Relaxed structures: P63mc ZnO(10-10) on Pmn21 AgCd2GaS4(110)

4 cells of ZnO(10-10) on 1 of AgCd2GaS4(110), with [1-210] along [001]; the film is strained by +2.5% and +2.2% in the plane and −2.6% along its normal. The learned potential PET-MAD placed the film on the substrate, for up to three pairs of terminations. DFT then relaxed up to 6 Å on each side of the interface, with the rest of the substrate held and the rest of the film rigid, and the same atoms of each slab alone.

The interface (10 Ag, 20 Cd, 10 Ga, 64 O, 40 S and 64 Zn atoms), relaxed in r2SCAN+rVV10:
208
Lattice="6.6091 0 0 0 10.6688 0 0 0 60.48" pbc="T T F"
S 2.608 1.434 6.882
S 5.817 4.287 7.336
Ag 0.316 2.09 7.45
Cd 3.55 3.474 7.84
S 2.611 8.671 8.08
Ga 3.265 0.118 8.571
S 5.586 0.179 8.585
Cd 0.244 8.737 8.71
Ga 6.561 4.816 9.367
S 2.227 4.896 9.427
Cd 3.289 7.12 9.935
S 5.804 6.901 9.969
S 2.552 0.924 10.617
Cd 0.01 1.098 10.73
S 5.823 3.457 11.067
Ag 3.278 3.331 11.151
Ag 0.008 7.913 12.121
S 2.542 7.794 12.261
Cd 3.335 10.179 12.559
S 5.872 10.296 12.669
Cd 0.03 4.174 13.349
S 2.567 4.301 13.447
Ga 3.316 6.408 13.894
S 5.591 6.4 13.904
Ga 0.011 0.412 14.675
S 2.287 0.42 14.665
S 5.872 2.519 15.122
Cd 3.335 2.646 15.22
S 2.567 7.193 15.9
Cd 0.03 7.31 16.01
S 5.847 9.694 16.308
Ag 3.312 9.575 16.449
Ag 0.008 3.448 17.384
S 2.542 3.329 17.524
Cd 3.335 5.713 17.822
S 5.872 5.83 17.932
Cd 0.03 10.377 18.612
S 2.567 10.504 18.71
Ga 3.316 1.943 19.158
S 5.591 1.935 19.167
Ga 0.011 6.615 19.938
S 2.287 6.623 19.928
S 5.872 8.722 20.385
Cd 3.335 8.849 20.483
S 2.567 2.727 21.164
Cd 0.03 2.844 21.273
S 5.847 5.229 21.571
Ag 3.312 5.11 21.712
Ag 0.008 9.651 22.647
S 2.542 9.532 22.787
Cd 3.335 1.248 23.086
S 5.872 1.365 23.195
Cd 0.03 5.912 23.876
S 2.567 6.039 23.973
Ga 3.316 8.146 24.421
S 5.591 8.138 24.43
Ga 0.011 2.149 25.201
S 2.287 2.157 25.192
S 5.872 4.256 25.648
Cd 3.335 4.383 25.746
S 2.567 8.931 26.427
Cd 0.03 9.047 26.536
S 5.847 0.763 26.835
Ag 3.312 0.644 26.975
Ag 6.564 5.062 27.992
S 2.506 5.034 28.066
Cd 3.279 7.47 28.41
S 5.832 7.538 28.367
Cd 0.033 1.549 29.106
S 2.565 1.354 29.253
Ga 3.235 3.503 29.592
S 5.484 3.681 29.848
Ga 6.47 8.562 30.292
S 2.165 8.334 30.575
S 5.824 10.624 30.852
Cd 3.307 10.57 31.279
S 2.21 3.896 31.568
Cd 6.583 5.092 31.66
S 5.486 7.306 31.882
Ag 2.873 6.408 31.982
O 3.004 10.43 33.539
Zn 2.96 3.365 33.747
Zn 6.212 8.542 33.735
O 6.312 4.993 33.911
Zn 2.96 8.52 33.937
O 3.023 5.29 34.039
O 6.29 10.417 33.968
Zn 6.29 3.099 34.171
Zn 1.365 0.438 34.496
Zn 4.614 0.445 34.526
O 4.534 2.466 34.547
O 1.406 2.444 34.614
O 1.276 7.836 34.591
Zn 1.307 5.856 34.693
Zn 4.721 5.88 34.694
O 4.586 7.854 34.725
Zn 1.351 3.166 36.508
Zn 4.6 3.164 36.486
O 1.32 5.145 36.549
O 4.657 5.137 36.548
Zn 1.302 8.536 36.474
Zn 4.621 8.562 36.548
O 1.361 10.509 36.452
O 4.602 10.536 36.472
Zn 2.971 0.504 37.347
Zn 6.294 0.482 37.298
O 2.981 2.492 37.346
O 6.276 2.488 37.302
Zn 2.991 5.844 37.339
O 2.95 7.835 37.337
O 6.281 7.839 37.338
Zn 6.289 5.85 37.369
Zn 2.978 3.171 39.194
Zn 6.282 3.171 39.194
O 2.978 5.169 39.206
O 6.283 5.169 39.206
Zn 2.978 8.505 39.194
Zn 6.282 8.505 39.194
O 2.978 10.503 39.206
O 6.283 10.503 39.206
Zn 1.325 0.504 40.068
Zn 4.63 0.504 40.068
O 1.326 2.501 40.057
O 4.63 2.501 40.057
Zn 1.325 5.838 40.068
Zn 4.63 5.838 40.068
O 1.326 7.835 40.057
O 4.63 7.835 40.057
Zn 1.325 3.171 41.92
Zn 4.63 3.171 41.92
O 1.326 5.169 41.932
O 4.63 5.169 41.932
Zn 1.325 8.505 41.92
Zn 4.63 8.505 41.92
O 1.326 10.503 41.932
O 4.63 10.503 41.932
Zn 2.978 0.504 42.794
Zn 6.282 0.504 42.794
O 2.978 2.501 42.783
O 6.283 2.501 42.783
Zn 2.978 5.838 42.794
Zn 6.282 5.838 42.794
O 2.978 7.835 42.783
O 6.283 7.835 42.783
Zn 2.978 3.171 44.645
Zn 6.282 3.171 44.645
Zn 2.978 8.505 44.645
Zn 6.282 8.505 44.645
O 2.978 5.169 44.658
O 6.283 5.169 44.658
O 2.978 10.503 44.658
O 6.283 10.503 44.658
Zn 1.325 0.504 45.52
Zn 4.63 0.504 45.52
O 1.326 2.501 45.509
O 4.63 2.501 45.509
Zn 1.325 5.838 45.52
Zn 4.63 5.838 45.52
O 1.326 7.835 45.509
O 4.63 7.835 45.509
Zn 1.325 3.171 47.371
Zn 4.63 3.171 47.371
O 1.326 5.169 47.384
O 4.63 5.169 47.384
Zn 1.325 8.505 47.371
Zn 4.63 8.505 47.371
O 1.326 10.503 47.384
O 4.63 10.503 47.384
Zn 2.978 0.504 48.246
Zn 6.282 0.504 48.246
O 2.978 2.501 48.234
O 6.283 2.501 48.234
Zn 2.978 5.838 48.246
Zn 6.282 5.838 48.246
O 2.978 7.835 48.234
O 6.283 7.835 48.234
Zn 2.978 3.156 50.114
Zn 6.282 3.156 50.114
O 2.979 5.156 50.105
O 6.283 5.156 50.105
Zn 2.978 8.491 50.114
Zn 6.282 8.491 50.114
O 2.979 10.491 50.105
O 6.283 10.491 50.105
Zn 1.326 0.523 50.902
Zn 4.631 0.523 50.902
O 1.326 2.497 50.949
O 4.631 2.497 50.949
Zn 1.326 5.857 50.902
Zn 4.631 5.857 50.902
O 1.326 7.832 50.949
O 4.631 7.832 50.949
O 1.323 5.169 52.822
O 4.628 5.169 52.822
O 1.323 10.503 52.822
O 4.628 10.503 52.822
Zn 1.323 3.174 52.908
Zn 4.628 3.174 52.908
Zn 1.323 8.508 52.908
Zn 4.628 8.508 52.908
Zn 2.975 0.681 53.334
Zn 6.28 0.681 53.334
Zn 2.975 6.016 53.334
Zn 6.28 6.016 53.334
O 2.976 2.513 53.604
O 6.28 2.513 53.604
O 2.976 7.847 53.604
O 6.28 7.847 53.604

The strained slab of P63mc ZnO(10-10) alone (64 O and 64 Zn atoms), relaxed in r2SCAN+rVV10:
128
Lattice="6.6091 0 0 0 10.6688 0 0 0 33.6" pbc="T T F"
O 2.978 5.173 6.916
O 6.282 5.173 6.917
O 2.978 10.506 6.917
O 6.282 10.506 6.917
Zn 2.977 3.341 7.187
Zn 6.282 3.341 7.187
Zn 2.977 8.675 7.186
Zn 6.281 8.675 7.187
Zn 1.325 0.501 7.613
Zn 4.63 0.501 7.613
Zn 1.325 5.835 7.614
Zn 4.63 5.835 7.613
O 1.325 2.495 7.699
O 4.63 2.496 7.699
O 1.326 7.829 7.698
O 4.629 7.83 7.699
Zn 1.326 3.184 9.618
Zn 4.63 3.184 9.618
O 1.327 5.158 9.571
O 4.631 5.158 9.57
Zn 1.325 8.518 9.618
Zn 4.63 8.519 9.618
O 1.326 10.493 9.57
O 4.631 10.493 9.57
Zn 2.978 0.483 10.406
Zn 6.283 0.482 10.406
O 2.978 2.483 10.416
O 6.283 2.483 10.416
Zn 2.978 5.817 10.406
Zn 6.283 5.817 10.406
O 2.978 7.817 10.416
O 6.283 7.817 10.416
Zn 2.978 3.164 12.274
Zn 6.283 3.164 12.274
O 2.979 5.162 12.286
O 6.283 5.162 12.286
Zn 2.978 8.498 12.274
Zn 6.283 8.498 12.274
O 2.979 10.497 12.286
O 6.283 10.497 12.286
Zn 1.326 0.497 13.148
Zn 4.631 0.497 13.148
O 1.326 2.494 13.137
O 4.631 2.494 13.137
Zn 1.326 5.831 13.148
Zn 4.631 5.831 13.148
O 1.326 7.828 13.137
O 4.631 7.828 13.137
Zn 1.326 3.164 15
Zn 4.63 3.164 15
O 1.326 5.162 15.012
O 4.631 5.162 15.012
Zn 1.326 8.498 15
Zn 4.63 8.498 15
O 1.326 10.497 15.012
O 4.631 10.497 15.012
Zn 2.978 0.497 15.874
Zn 6.283 0.497 15.874
O 2.979 2.494 15.863
O 6.283 2.494 15.863
Zn 2.978 5.831 15.874
Zn 6.283 5.831 15.874
O 2.979 7.828 15.863
O 6.283 7.828 15.863
Zn 2.978 3.164 17.726
Zn 6.283 3.164 17.726
O 2.979 5.162 17.738
O 6.283 5.162 17.738
Zn 2.978 8.498 17.726
Zn 6.283 8.498 17.726
O 2.979 10.497 17.738
O 6.283 10.497 17.738
Zn 1.326 0.497 18.6
Zn 4.631 0.497 18.6
O 1.326 2.494 18.589
O 4.631 2.494 18.589
Zn 1.326 5.831 18.6
Zn 4.631 5.831 18.6
O 1.326 7.828 18.589
O 4.631 7.828 18.589
Zn 1.326 3.164 20.451
Zn 4.63 3.164 20.451
O 1.326 5.162 20.464
O 4.631 5.162 20.464
Zn 1.326 8.498 20.451
Zn 4.63 8.498 20.451
O 1.326 10.497 20.464
O 4.631 10.497 20.464
Zn 2.978 0.497 21.326
Zn 6.283 0.497 21.326
O 2.979 2.494 21.314
O 6.283 2.494 21.314
Zn 2.978 5.831 21.326
Zn 6.283 5.831 21.326
O 2.979 7.828 21.314
O 6.283 7.828 21.314
Zn 2.978 3.149 23.194
Zn 6.283 3.149 23.194
O 2.979 5.15 23.185
O 6.284 5.15 23.185
Zn 2.978 8.484 23.194
Zn 6.283 8.484 23.194
O 2.979 10.484 23.185
O 6.284 10.484 23.185
Zn 1.327 0.516 23.982
Zn 4.631 0.516 23.982
O 1.327 2.49 24.029
O 4.631 2.49 24.029
Zn 1.327 5.85 23.982
Zn 4.631 5.85 23.982
O 1.327 7.825 24.029
O 4.631 7.825 24.029
O 1.324 5.162 25.902
O 4.629 5.162 25.902
O 1.324 10.496 25.902
O 4.629 10.496 25.902
Zn 1.324 3.167 25.988
Zn 4.628 3.167 25.988
Zn 1.324 8.502 25.988
Zn 4.628 8.502 25.988
Zn 2.976 0.675 26.414
Zn 6.28 0.675 26.414
Zn 2.976 6.009 26.414
Zn 6.28 6.009 26.414
O 2.976 2.506 26.684
O 6.281 2.506 26.684
O 2.976 7.84 26.684
O 6.281 7.84 26.684
